As3Se3O2 (I4/mmm)

As3Se3O2 was derived from Bi3Se3O2 (I4/mmm; itself a constructed crystal) by replacing Bi by As.

r2SCAN+D3(BJ): meta-GGA DFT (VASP), gave the structure
rev-vdW-DF2: plane-wave DFT (VASP), relaxed for itself

Computing times, on virtual CPUs of a shared Intel Xeon server
Method | k-points | One run
r2SCAN+D3(BJ) (VASP) | 9×9×9 | 4.1 min on 8 CPUs
rev-vdW-DF2 (VASP) | 9×9×9 | 3.8 min on 16 CPUs
One run is the wall time to compute the 16-atom cell from scratch, at fixed geometry with those k-points, plus any analysis of its bands, orbitals and charges, which differs between methods.

A machine-learned potential finds that this structure, once disturbed, distorts and gains at least 130 meV per atom. The density of states is a broadened average over interpolated bands, and can be 20% or more from the value at the Fermi level itself.

Property | r2SCAN+D3(BJ) | rev-vdW-DF2
Formation energy (eV/atom) | −0.296 | −0.380
Volume per atom (Å³) | 17.73 | 18.19
Density of states within 0.4 eV of E_F (states/eV per atom) | 0.08 | 0.11

It has no band gap in r2SCAN+D3(BJ), and the states at the Fermi level are mainly Se p and As p.

data_As3Se3O2
_symmetry_space_group_name_H-M 'I4/mmm'
_symmetry_Int_Tables_number 139
_cell_length_a 3.669
_cell_length_b 3.669
_cell_length_c 42.134
_cell_angle_alpha 90
_cell_angle_beta 90
_cell_angle_gamma 90
loop_
_atom_site_label
_atom_site_fract_x
_atom_site_fract_y
_atom_site_fract_z
O1 0 0.5 0.0867
Se1 0 0 0.1468
Se2 0 0 0.2858
Se3 0 0 0.4725
As1 0 0 0.0601
As2 0 0 0.2029
As3 0 0 0.3869